Relaxed structures from a DFT study of interstitial C near the interface of SiO2 on the polar faces of 4H-SiC

They can include metastable forms and reference structures, such as a clean host or a free molecule. Learned potentials proposed many of the starting structures, and made any amorphous part.

A periodic cell (C92H8O63Si120, charge -2), relaxed in r2SCAN:
283
Lattice="11.0972 0 0 -0.4268 11.089 0 -0.8096 0.6209 25.9901" pbc="T T T"
C 4.224 4.639 0.199
C 3.238 7.751 0.501
C 4.926 1.724 0.646
Si 0.6 3.775 0.626
Si 2.916 5.904 0.586
C 1.904 2.45 0.651
C 9.943 3.077 0.687
C 6.199 6.903 0.651
C 8.307 9.067 0.716
C 2.328 10.626 0.729
C 10.863 0.172 0.764
C 7.94 1.063 0.771
C 7.06 3.936 0.796
C 9.285 6.074 0.817
C 0.206 8.334 0.821
C 5.322 9.876 0.784
Si 5.747 5.169 1.236
C 1.228 5.426 1.181
Si 3.559 3.099 1.257
Si 7.909 7.337 1.331
Si 4.906 8.13 1.302
Si 1.92 8.862 1.317
Si 7.042 10.358 1.291
Si 4.468 0.031 1.35
Si 1.47 0.763 1.371
Si 6.584 2.224 1.373
Si 8.77 4.347 1.403
Si 10.012 9.551 1.391
Si 9.642 1.433 1.483
Si -0.131 6.622 1.507
C 2.42 5.276 2.145
C 3.627 2.913 3.198
C 5.678 5.148 3.167
C 7.867 7.345 3.225
C 4.864 8.091 3.198
C 1.897 8.845 3.228
C 7.025 10.336 3.207
C 4.03 11.065 3.24
C 1.465 0.72 3.258
C 9.586 1.423 3.325
C 6.584 2.191 3.259
C 0.568 3.626 3.343
C 8.724 4.391 3.276
C 9.994 9.563 3.273
C -0.251 6.631 3.358
C 2.672 5.915 3.489
Si 2.273 4.128 3.782
Si 7.413 5.617 3.836
Si 6.575 8.592 3.824
Si 6.159 0.464 3.861
Si 3.183 1.216 3.859
Si 0.199 1.972 3.911
Si 8.294 2.669 3.891
Si 5.28 3.418 3.851
Si 10.464 4.85 3.901
Si 4.409 6.372 3.868
Si 9.564 7.84 3.906
Si 3.596 9.333 3.853
Si 0.619 10.08 3.869
Si 8.719 10.794 3.895
Si 1.442 7.145 3.968
C 7.418 5.62 5.749
C 6.568 8.587 5.741
C 6.154 0.443 5.765
C 3.169 1.186 5.779
C 0.175 1.897 5.82
C 8.285 2.657 5.786
C 5.295 3.41 5.767
C 2.323 4.106 5.805
C 10.419 4.888 5.811
C 4.447 6.371 5.775
C 1.452 7.127 5.845
C 9.553 7.843 5.798
C 3.592 9.323 5.77
C 0.609 10.056 5.783
C 8.705 10.782 5.788
Si 1.461 0.694 6.409
Si 9.568 1.418 6.394
Si 6.571 2.167 6.38
Si 3.585 2.913 6.405
Si 0.624 3.64 6.38
Si 8.715 4.391 6.378
Si 5.712 5.135 6.377
Si 2.732 5.84 6.382
Si -0.252 6.606 6.406
Si 7.84 7.35 6.366
Si 4.866 8.087 6.384
Si 1.888 8.834 6.42
Si 9.994 9.562 6.401
Si 6.998 10.301 6.392
Si 4.019 11.047 6.393
C 1.465 0.69 8.317
C 9.557 1.411 8.281
C 6.566 2.145 8.279
C 3.605 2.896 8.323
C 0.617 3.645 8.289
C 8.706 4.377 8.275
C 5.711 5.129 8.272
C 2.74 5.862 8.308
C -0.239 6.606 8.29
C 7.841 7.35 8.257
C 4.87 8.087 8.291
C 1.893 8.83 8.317
C 9.996 9.56 8.301
C 6.998 10.298 8.3
C 4.021 11.039 8.307
Si 9.14 6.131 8.848
Si 7.858 0.936 8.925
Si 1.891 2.423 8.936
Si 10.02 3.126 8.866
Si 6.975 3.875 8.855
Si 4.014 4.625 8.93
Si 1.032 5.361 8.922
Si 6.144 6.849 8.903
Si 3.169 7.584 8.929
Si 0.181 8.324 8.919
Si 8.281 9.065 8.91
Si 5.293 9.803 8.933
Si 2.317 10.549 8.936
Si -0.679 11.29 8.921
Si 4.869 1.668 8.953
C 10.03 3.108 10.739
C 6.967 3.86 10.716
C 9.14 6.132 10.705
C 7.862 0.935 10.849
C 1.033 5.357 10.846
C 6.148 6.844 10.811
C 3.177 7.585 10.846
C 0.177 8.313 10.819
C 8.281 9.059 10.817
C 5.295 9.798 10.849
C 2.313 10.543 10.833
C -0.683 11.29 10.826
C 4.868 1.661 10.894
C 1.891 2.423 10.857
C 4.022 4.623 10.85
Si 8.713 4.367 11.126
Si 1.457 0.691 11.431
Si 5.753 5.104 11.409
Si -0.275 6.575 11.413
Si 7.864 7.313 11.407
Si 1.881 8.815 11.436
Si 9.997 9.558 11.416
Si 9.57 1.439 11.471
Si 6.59 2.175 11.47
Si 3.587 2.912 11.511
Si 0.585 3.634 11.47
Si 2.748 5.859 11.467
Si 4.885 8.074 11.479
Si 7.006 10.291 11.456
Si 4.007 11.012 11.496
C 8.722 4.348 12.855
C 1.461 0.686 13.296
C 5.8 5.088 13.299
C -0.301 6.543 13.323
C 7.885 7.281 13.311
C 1.863 8.806 13.318
C 9.999 9.568 13.294
C 6.605 2.183 13.413
C 0.548 3.633 13.435
C 2.769 5.87 13.38
C 4.904 8.063 13.432
C 7.009 10.285 13.351
C 4.004 10.988 13.424
C 9.569 1.461 13.467
C 3.569 2.926 13.483
Si 7.62 5.448 13.826
Si 8.34 2.888 13.911
Si 10.18 4.803 13.876
Si 4.538 6.306 13.943
Si 1.405 7.081 13.915
Si 9.581 7.823 13.869
Si 0.602 10.052 13.908
Si 6.155 0.43 13.975
Si 3.148 1.154 13.987
Si 0.212 1.882 14.021
Si 5.331 3.418 13.984
Si 2.237 4.2 14.042
Si 6.647 8.534 13.985
Si 3.541 9.225 14.049
Si 8.713 10.785 13.959
C 8.704 4.419 15.18
H 1.243 7.154 15.362
O 9.527 7.948 15.504
O 6.048 0.403 15.593
O 2.946 1.028 15.625
O 5.486 3.623 15.624
O 4.774 6.168 15.579
O 6.974 8.562 15.625
O 0.656 10.211 15.561
O 8.716 10.519 15.597
O 0.421 1.662 15.689
O 2 4.475 15.661
O 3.311 8.95 15.673
Si 1.521 0.54 16.25
Si 8.473 9.005 16.156
H 8.686 4.459 16.266
Si 5.172 4.918 16.543
Si 6.232 0.698 17.149
H 10.394 1.714 17.091
Si 2.385 5.128 17.092
O 2.414 6.744 17.11
Si 3.074 8.231 17.119
O 7.446 1.747 17.315
O 3.867 4.587 17.44
O 6.269 5.269 17.673
O 8.746 8.929 17.725
O 4.893 1.381 17.763
O 4.55 8.13 17.764
O 10.007 1.472 17.946
O 6.114 10.353 17.853
O 1.209 11.474 17.852
O 2.107 9.088 18.095
O 1.456 4.535 18.271
Si 8.604 2.099 18.388
O 8.72 3.722 18.513
Si 5.58 9.022 18.617
O 8.939 6.43 18.69
Si 8.386 7.937 18.946
Si 1.469 10.296 18.967
Si 4.552 2.168 19.141
O 6.772 8.02 19.056
O 2.986 2.55 19.198
Si 5.886 4.998 19.267
O 5.484 3.44 19.393
Si 8.709 5.023 19.482
Si 1.872 3.647 19.576
O 0.057 9.96 19.667
O 8.156 1.387 19.77
H 4.845 5.89 19.765
O 4.813 9.529 19.923
O 0.528 2.922 20.109
O 7.238 5.172 20.142
O 2.488 10.643 20.199
O 4.938 1.139 20.316
O 9.05 8.514 20.284
O 9.825 4.807 20.62
Si 4.053 10.725 20.677
O 2.453 4.613 20.758
Si 10.09 9.618 20.843
Si -0.479 3.528 21.243
Si 8.67 1.107 21.279
O 9.234 10.909 21.31
O 9.562 2.405 21.679
O 1.073 6.627 21.725
Si 1.711 5.178 22.097
O -0.232 8.937 22.085
O 7.343 0.907 22.197
O 4.58 10.567 22.191
O 0.493 4.121 22.401
Si 0.23 7.547 22.768
Si 5.635 11.452 23.073
O 10.02 6.685 23.208
O 2.693 5.4 23.346
O 5.153 1.403 23.843
O 8.451 4.43 23.984
O 1.258 7.882 23.983
O 4.412 3.662 24.058
O 5.205 6.085 24.114
O 4.024 8.296 24.2
O 2.332 10.216 24.194
O 9.581 2.039 24.282
O 6.804 8.239 24.287
O 8.778 10.386 24.347
O 6.223 10.606 24.29
O 0.002 11.422 24.299
O 2.647 1.698 24.352
Si 3.905 5.128 24.411
Si 9.503 5.668 24.372
Si 2.513 8.685 24.67
Si 4.136 2.244 24.756
Si 5.388 7.564 24.765
Si 10.051 0.612 24.898
Si 7.396 9.675 24.862
Si 1.508 11.427 24.875
Si 8.583 3.127 24.99
O -0.32 4.896 24.974
O 7.273 2.134 25.331
O 8.717 6.704 25.363
H 1.249 2.893 25.568
H 6.292 4.522 25.692
H -0.656 8.865 25.72
H 4.496 10.513 25.681

A periodic cell (C92H8O63Si120, charge +2), relaxed in HSE06:
283
Lattice="11.0972 0 0 -0.4268 11.089 0 -0.8096 0.6209 25.9901" pbc="T T T"
Si 0.547 3.554 0.204
C 1.907 2.343 0.519
C 4.041 4.641 0.521
C 4.914 1.623 0.645
C 9.928 3.017 0.615
C 10.829 0.105 0.732
C 6.135 6.856 0.711
C 3.12 7.593 0.664
C 8.251 9.027 0.698
C 2.291 10.551 0.743
C 7.905 1.016 0.757
C 7.01 3.882 0.801
C 9.202 6.031 0.758
C 0.176 8.259 0.814
C 5.271 9.804 0.778
Si 3.61 2.903 1.196
Si 1.43 0.674 1.322
Si 5.732 5.133 1.317
C 1.014 5.162 1.259
Si 2.852 5.865 1.312
Si 7.845 7.316 1.327
Si 4.86 8.081 1.345
Si 7 10.31 1.286
Si 9.618 1.366 1.437
Si 6.565 2.168 1.379
Si 8.732 4.306 1.355
Si 1.878 8.823 1.365
Si 9.956 9.5 1.369
Si 4.008 11.039 1.358
Si -0.291 6.615 1.503
C 0.816 4.355 2.277
C 3.606 2.92 3.147
C 1.464 0.719 3.215
C 8.743 4.372 3.243
C 5.727 5.133 3.213
C 2.817 5.9 3.224
C 7.878 7.336 3.221
C 4.881 8.104 3.227
C 1.898 8.835 3.244
C 9.991 9.561 3.249
C 7.025 10.334 3.194
C 4.021 11.057 3.238
C 9.596 1.436 3.285
C 6.584 2.17 3.252
C -0.248 6.637 3.34
C 0.631 3.661 3.351
Si 6.595 8.598 3.845
Si 6.159 0.445 3.875
Si 3.181 1.199 3.862
Si 0.183 1.852 3.932
Si 8.288 2.654 3.897
Si 5.319 3.406 3.86
Si 2.514 4.201 3.934
Si 7.431 5.621 3.862
Si 4.5 6.397 3.892
Si 1.502 7.123 3.908
Si 9.554 7.87 3.922
Si 3.607 9.335 3.884
Si 0.609 10.059 3.88
Si 8.715 10.785 3.892
Si 10.323 4.985 3.99
C 7.448 5.619 5.747
C 6.595 8.591 5.737
C 6.166 0.439 5.756
C 3.181 1.2 5.756
C 0.2 1.932 5.778
C 8.296 2.659 5.768
C 5.309 3.406 5.75
C 2.355 4.157 5.777
C 10.439 4.884 5.808
C 4.471 6.377 5.767
C 1.494 7.105 5.776
C 9.579 7.846 5.787
C 3.609 9.329 5.768
C 0.62 10.066 5.767
C 8.724 10.792 5.767
Si 1.485 0.696 6.418
Si 9.572 1.423 6.4
Si 6.584 2.157 6.392
Si 3.627 2.902 6.424
Si 0.641 3.652 6.409
Si 8.709 4.38 6.406
Si 5.737 5.135 6.39
Si 2.776 5.892 6.429
Si -0.216 6.629 6.412
Si 7.861 7.356 6.385
Si 4.894 8.103 6.402
Si 1.91 8.838 6.412
Si 10.008 9.572 6.415
Si 7.016 10.305 6.407
Si 4.038 11.05 6.408
C 7.862 7.356 8.246
C 1.48 0.7 8.293
C 9.581 1.418 8.257
C 6.584 2.15 8.263
C 3.618 2.909 8.3
C 0.648 3.653 8.264
C 8.732 4.38 8.261
C 5.732 5.134 8.256
C 2.764 5.87 8.3
C -0.211 6.61 8.264
C 4.891 8.094 8.279
C 1.908 8.827 8.287
C 10.013 9.566 8.285
C 7.018 10.306 8.287
C 4.036 11.048 8.291
Si 9.161 6.141 8.846
Si 7.878 0.942 8.931
Si 1.913 2.425 8.946
Si 10.042 3.128 8.868
Si 6.992 3.878 8.858
Si 4.04 4.632 8.942
Si 1.056 5.373 8.935
Si 6.166 6.856 8.911
Si 3.193 7.598 8.94
Si 0.199 8.332 8.921
Si 8.298 9.072 8.918
Si 5.313 9.812 8.94
Si 2.334 10.551 8.932
Si -0.662 11.293 8.924
Si 4.889 1.673 8.962
C 10.057 3.113 10.716
C 6.987 3.866 10.696
C 9.165 6.14 10.681
C 7.883 0.944 10.83
C 1.911 2.431 10.837
C 4.043 4.629 10.833
C 1.055 5.362 10.828
C 6.169 6.851 10.794
C 3.197 7.591 10.83
C 0.196 8.317 10.797
C 8.299 9.065 10.8
C 5.313 9.807 10.832
C 2.329 10.547 10.808
C -0.665 11.297 10.804
C 4.885 1.671 10.875
Si 8.736 4.373 11.108
Si 1.475 0.696 11.423
Si 5.777 5.112 11.406
Si -0.255 6.581 11.412
Si 7.885 7.319 11.403
Si 1.9 8.821 11.433
Si 10.016 9.564 11.409
Si 9.59 1.446 11.473
Si 6.611 2.182 11.469
Si 3.606 2.92 11.518
Si 0.606 3.641 11.475
Si 2.769 5.865 11.47
Si 4.906 8.082 11.481
Si 7.025 10.3 11.453
Si 4.024 11.018 11.494
C 8.745 4.352 12.826
C 1.48 0.694 13.271
C 5.824 5.096 13.276
C -0.28 6.547 13.301
C 7.906 7.284 13.287
C 1.882 8.812 13.298
C 10.02 9.574 13.268
C 7.026 10.294 13.331
C 9.587 1.468 13.439
C 6.626 2.19 13.391
C 0.568 3.641 13.414
C 2.79 5.876 13.363
C 4.925 8.071 13.411
C 4.021 10.995 13.404
C 3.587 2.935 13.466
Si 7.644 5.451 13.803
Si 8.361 2.897 13.889
Si 10.198 4.808 13.856
Si 4.563 6.313 13.933
Si 1.425 7.087 13.903
Si 9.601 7.829 13.852
Si 0.621 10.061 13.892
Si 8.733 10.788 13.942
Si 6.171 0.438 13.969
Si 3.164 1.16 13.975
Si 0.23 1.887 14.006
Si 5.354 3.428 13.971
Si 2.253 4.21 14.045
Si 6.671 8.54 13.97
Si 3.56 9.229 14.043
C 8.725 4.423 15.141
H 1.261 7.159 15.349
O 9.549 7.955 15.478
O 0.672 10.223 15.531
O 6.051 0.421 15.578
O 2.954 1.035 15.601
O 5.518 3.64 15.596
O 4.808 6.173 15.555
O 7.002 8.568 15.594
O 8.74 10.519 15.568
O 0.434 1.667 15.66
O 2.002 4.489 15.653
O 3.331 8.947 15.653
Si 8.497 9.008 16.136
Si 1.53 0.548 16.23
H 8.708 4.464 16.226
Si 5.194 4.925 16.527
Si 6.233 0.714 17.14
H 10.417 1.754 17.096
Si 2.408 5.142 17.087
O 2.439 6.754 17.075
Si 3.081 8.244 17.11
O 7.461 1.745 17.29
O 3.886 4.585 17.407
O 6.281 5.277 17.661
O 8.762 8.931 17.701
O 4.908 1.415 17.759
O 4.538 8.171 17.789
O 6.097 10.372 17.848
O 1.209 11.481 17.829
O 10.023 1.509 17.942
O 2.085 9.091 18.06
O 1.511 4.582 18.307
Si 8.608 2.118 18.359
O 8.709 3.738 18.491
Si 5.592 9.044 18.628
O 8.955 6.441 18.679
Si 8.397 7.945 18.923
Si 1.475 10.303 18.937
O 6.788 8.042 19.042
Si 4.579 2.193 19.142
O 3.021 2.59 19.243
Si 5.894 5.017 19.254
O 5.512 3.458 19.405
Si 8.704 5.036 19.456
Si 1.908 3.683 19.603
O 8.165 1.403 19.747
H 4.843 5.903 19.746
O 0.084 9.976 19.685
O 4.876 9.547 19.973
O 0.559 2.945 20.111
O 7.243 5.202 20.133
O 2.511 10.646 20.155
O 4.962 1.151 20.312
O 9.07 8.518 20.264
O 9.808 4.793 20.608
Si 4.057 10.743 20.649
O 2.447 4.633 20.84
Si 10.092 9.628 20.818
Si 8.679 1.106 21.236
Si -0.488 3.519 21.204
O 9.231 10.906 21.311
O 9.572 2.39 21.681
O 1.014 6.634 21.775
Si 1.645 5.182 22.132
O -0.266 8.954 22.111
O 7.362 0.898 22.191
O 4.507 10.628 22.211
O 0.442 4.112 22.411
Si 0.112 7.538 22.755
Si 5.618 11.498 23.011
O 9.841 6.7 23.111
O 2.508 5.449 23.494
O 5.225 1.569 23.763
O 8.355 4.393 23.989
O 1.013 7.743 24.123
Si 9.363 5.681 24.249
O 2.682 1.476 24.341
O 9.526 1.991 24.282
O 4.084 3.675 24.276
O 5.062 5.968 24.329
O 3.846 8.114 24.314
O 6.645 8.213 24.323
O 2.21 9.985 24.314
O 8.7 10.325 24.349
O 6.139 10.635 24.279
O -0.043 11.364 24.313
Si 3.656 5.162 24.586
Si 4.103 2.159 24.726
O -0.358 4.964 24.794
Si 5.268 7.496 24.83
Si 2.326 8.45 24.773
Si 7.28 9.659 24.826
Si 8.483 3.055 24.928
Si 1.46 11.273 24.874
Si 9.564 11.629 24.85
O 8.669 6.684 25.339
O 7.207 2.088 25.35
H 1.367 2.667 25.483
H 6.205 4.502 25.696
H -0.661 8.816 25.712
H 4.442 10.43 25.674

A periodic cell (C92H8O63Si120, charge +1, net moment 1 μB), relaxed in HSE06:
283
Lattice="11.0972 0 0 -0.4268 11.089 0 -0.8096 0.6209 25.9901" pbc="T T T"
Si 0.575 3.6 0.238
C 1.912 2.335 0.499
C 4.052 4.636 0.525
C 4.919 1.621 0.646
C 9.945 3.028 0.627
C 10.831 0.106 0.74
C 6.138 6.854 0.717
C 3.131 7.598 0.663
C 8.255 9.026 0.705
C 2.294 10.548 0.745
C 7.916 1.02 0.767
C 7.015 3.881 0.806
C 9.199 6.032 0.775
C 0.173 8.251 0.829
C 5.28 9.804 0.783
Si 3.6 2.901 1.199
Si 1.435 0.68 1.322
Si 5.732 5.128 1.321
C 1.032 5.186 1.266
Si 2.826 5.856 1.29
Si 7.851 7.311 1.334
Si 4.861 8.081 1.347
Si 7.008 10.313 1.292
Si 9.63 1.377 1.448
Si 6.568 2.169 1.382
Si 8.737 4.306 1.369
Si 1.877 8.816 1.366
Si 9.965 9.495 1.375
Si 4.012 11.037 1.359
Si -0.265 6.575 1.51
C 1.066 4.257 2.277
C 3.613 2.906 3.149
C 1.466 0.716 3.217
C 5.722 5.132 3.218
C 2.824 5.909 3.222
C 7.877 7.335 3.228
C 4.885 8.104 3.231
C 1.898 8.831 3.248
C 7.03 10.335 3.2
C 4.024 11.051 3.24
C 9.607 1.439 3.296
C 6.583 2.167 3.257
C 8.72 4.375 3.253
C 9.992 9.556 3.256
C 0.543 3.695 3.383
C -0.25 6.619 3.352
Si 6.597 8.598 3.844
Si 6.16 0.444 3.873
Si 3.181 1.196 3.856
Si 0.209 1.892 3.927
Si 8.29 2.657 3.896
Si 5.313 3.404 3.857
Si 2.47 4.183 3.885
Si 7.427 5.617 3.861
Si 4.493 6.393 3.889
Si 1.497 7.11 3.9
Si 9.562 7.855 3.918
Si 3.605 9.33 3.881
Si 0.611 10.061 3.874
Si 8.723 10.789 3.891
Si 10.338 4.939 3.985
C 6.592 8.593 5.74
C 6.163 0.44 5.758
C 3.178 1.2 5.756
C 0.198 1.933 5.786
C 8.293 2.661 5.772
C 5.305 3.407 5.752
C 2.346 4.16 5.762
C 10.422 4.891 5.824
C 7.441 5.621 5.752
C 4.468 6.378 5.769
C 1.488 7.105 5.778
C 9.574 7.848 5.79
C 3.606 9.328 5.769
C 0.618 10.067 5.768
C 8.722 10.794 5.771
Si 1.48 0.699 6.413
Si 9.573 1.426 6.394
Si 6.581 2.159 6.387
Si 3.616 2.91 6.41
Si 0.633 3.661 6.4
Si 8.708 4.385 6.407
Si 5.732 5.136 6.386
Si 2.769 5.887 6.415
Si -0.225 6.625 6.407
Si 7.859 7.356 6.381
Si 4.891 8.102 6.397
Si 1.905 8.835 6.405
Si 10.006 9.572 6.409
Si 7.015 10.306 6.402
Si 4.033 11.051 6.402
C 7.858 7.358 8.247
C 1.477 0.7 8.294
C 9.577 1.419 8.259
C 6.579 2.151 8.264
C 3.612 2.91 8.295
C 0.644 3.656 8.266
C 8.723 4.381 8.269
C 5.727 5.135 8.258
C 2.759 5.87 8.296
C -0.215 6.614 8.267
C 4.888 8.095 8.28
C 1.904 8.828 8.287
C 10.01 9.567 8.286
C 7.015 10.307 8.288
C 4.032 11.048 8.291
Si 9.158 6.141 8.843
Si 7.874 0.944 8.926
Si 1.908 2.427 8.939
Si 10.038 3.131 8.864
Si 6.987 3.879 8.856
Si 4.034 4.633 8.935
Si 1.051 5.375 8.929
Si 6.162 6.857 8.906
Si 3.189 7.597 8.932
Si 0.196 8.333 8.917
Si 8.296 9.073 8.913
Si 5.309 9.813 8.935
Si 2.33 10.552 8.927
Si -0.666 11.295 8.919
Si 4.883 1.675 8.954
C 10.053 3.114 10.716
C 6.982 3.867 10.698
C 9.161 6.142 10.682
C 7.879 0.945 10.83
C 1.908 2.432 10.836
C 4.038 4.63 10.832
C 1.052 5.364 10.828
C 6.165 6.851 10.793
C 3.193 7.592 10.828
C 0.193 8.319 10.798
C 8.296 9.067 10.8
C 5.31 9.808 10.831
C 2.326 10.548 10.807
C -0.669 11.298 10.804
C 4.88 1.672 10.873
Si 8.732 4.374 11.104
Si 1.471 0.698 11.418
Si 5.772 5.113 11.401
Si -0.258 6.583 11.407
Si 7.882 7.32 11.398
Si 1.896 8.822 11.428
Si 10.012 9.566 11.404
Si 7.022 10.301 11.448
Si 9.587 1.447 11.468
Si 6.606 2.183 11.464
Si 3.602 2.921 11.512
Si 0.603 3.642 11.47
Si 2.765 5.866 11.464
Si 4.902 8.083 11.475
Si 4.021 11.02 11.489
C 8.741 4.353 12.824
C 1.476 0.695 13.27
C 5.82 5.097 13.274
C -0.284 6.548 13.3
C 7.902 7.285 13.286
C 1.879 8.813 13.297
C 10.016 9.575 13.268
C 7.023 10.295 13.33
C 9.584 1.469 13.439
C 6.622 2.191 13.39
C 0.564 3.642 13.415
C 2.787 5.877 13.362
C 4.921 8.072 13.409
C 4.018 10.996 13.403
C 3.584 2.936 13.465
Si 7.64 5.453 13.799
Si 9.598 7.83 13.849
Si 8.357 2.897 13.885
Si 10.195 4.809 13.852
Si 4.559 6.314 13.929
Si 1.422 7.088 13.9
Si 0.618 10.062 13.888
Si 8.73 10.789 13.939
Si 6.169 0.439 13.966
Si 3.161 1.161 13.972
Si 0.227 1.888 14.003
Si 5.35 3.43 13.967
Si 2.25 4.212 14.041
Si 6.667 8.541 13.966
Si 3.557 9.231 14.038
C 8.721 4.424 15.14
H 1.258 7.16 15.346
O 9.546 7.954 15.476
O 0.668 10.223 15.53
O 6.053 0.422 15.577
O 2.951 1.035 15.6
O 5.515 3.641 15.594
O 4.805 6.176 15.554
O 6.998 8.569 15.592
O 8.736 10.519 15.567
O 0.432 1.668 15.66
O 2.002 4.491 15.653
O 3.33 8.95 15.652
Si 8.493 9.008 16.132
Si 1.528 0.548 16.228
H 8.704 4.465 16.224
Si 5.194 4.928 16.523
Si 6.231 0.717 17.138
H 10.412 1.753 17.088
Si 2.408 5.144 17.085
O 2.441 6.757 17.074
Si 3.082 8.246 17.108
O 7.458 1.748 17.294
O 3.887 4.588 17.405
O 6.281 5.279 17.657
O 8.759 8.929 17.698
O 4.904 1.419 17.753
O 4.539 8.173 17.787
O 6.094 10.376 17.849
O 1.208 11.48 17.828
O 10.021 1.509 17.936
O 2.088 9.092 18.061
O 1.513 4.588 18.307
Si 8.608 2.117 18.363
O 8.709 3.737 18.493
Si 5.59 9.047 18.629
O 8.953 6.441 18.68
Si 8.397 7.946 18.923
Si 1.475 10.303 18.939
O 6.787 8.044 19.042
Si 4.576 2.195 19.138
O 3.019 2.595 19.24
Si 5.894 5.018 19.25
O 5.511 3.46 19.397
Si 8.705 5.035 19.46
Si 1.908 3.69 19.607
O 8.169 1.398 19.748
H 4.843 5.904 19.742
O 0.086 9.971 19.685
O 4.872 9.548 19.972
O 0.557 2.95 20.105
O 7.242 5.202 20.13
O 2.513 10.65 20.154
O 4.962 1.152 20.303
O 9.07 8.52 20.261
O 9.809 4.793 20.609
Si 4.059 10.746 20.655
O 2.449 4.637 20.84
Si -1 9.622 20.825
Si 8.682 1.103 21.241
Si -0.484 3.52 21.209
O 9.238 10.905 21.307
O 9.575 2.389 21.675
O 1.01 6.627 21.78
Si 1.651 5.181 22.145
O -0.262 8.944 22.11
O 7.362 0.893 22.185
O 4.513 10.635 22.211
O 0.451 4.104 22.409
Si 0.114 7.531 22.771
Si 5.623 11.499 23.023
O 9.84 6.701 23.123
O 2.518 5.447 23.497
O 5.235 1.574 23.765
O 8.358 4.392 23.994
O 1.025 7.742 24.124
O 2.697 1.465 24.333
O 9.528 1.989 24.281
O 4.085 3.671 24.267
Si 9.368 5.679 24.269
O 5.062 5.969 24.33
O 3.854 8.121 24.312
O 6.647 8.214 24.326
O 2.208 9.985 24.305
O 6.147 10.631 24.279
O -0.04 11.366 24.316
O 8.702 10.329 24.352
Si 3.661 5.157 24.603
Si 4.108 2.159 24.735
O -0.356 4.956 24.789
Si 5.271 7.495 24.84
Si 2.335 8.455 24.783
Si 7.288 9.657 24.838
Si 8.502 3.062 24.948
Si 1.463 11.272 24.88
Si 9.568 11.633 24.863
O 7.222 2.091 25.359
O 8.667 6.681 25.352
H 1.354 2.651 25.462
H 6.21 4.5 25.702
H -0.661 8.806 25.726
H 4.451 10.431 25.68
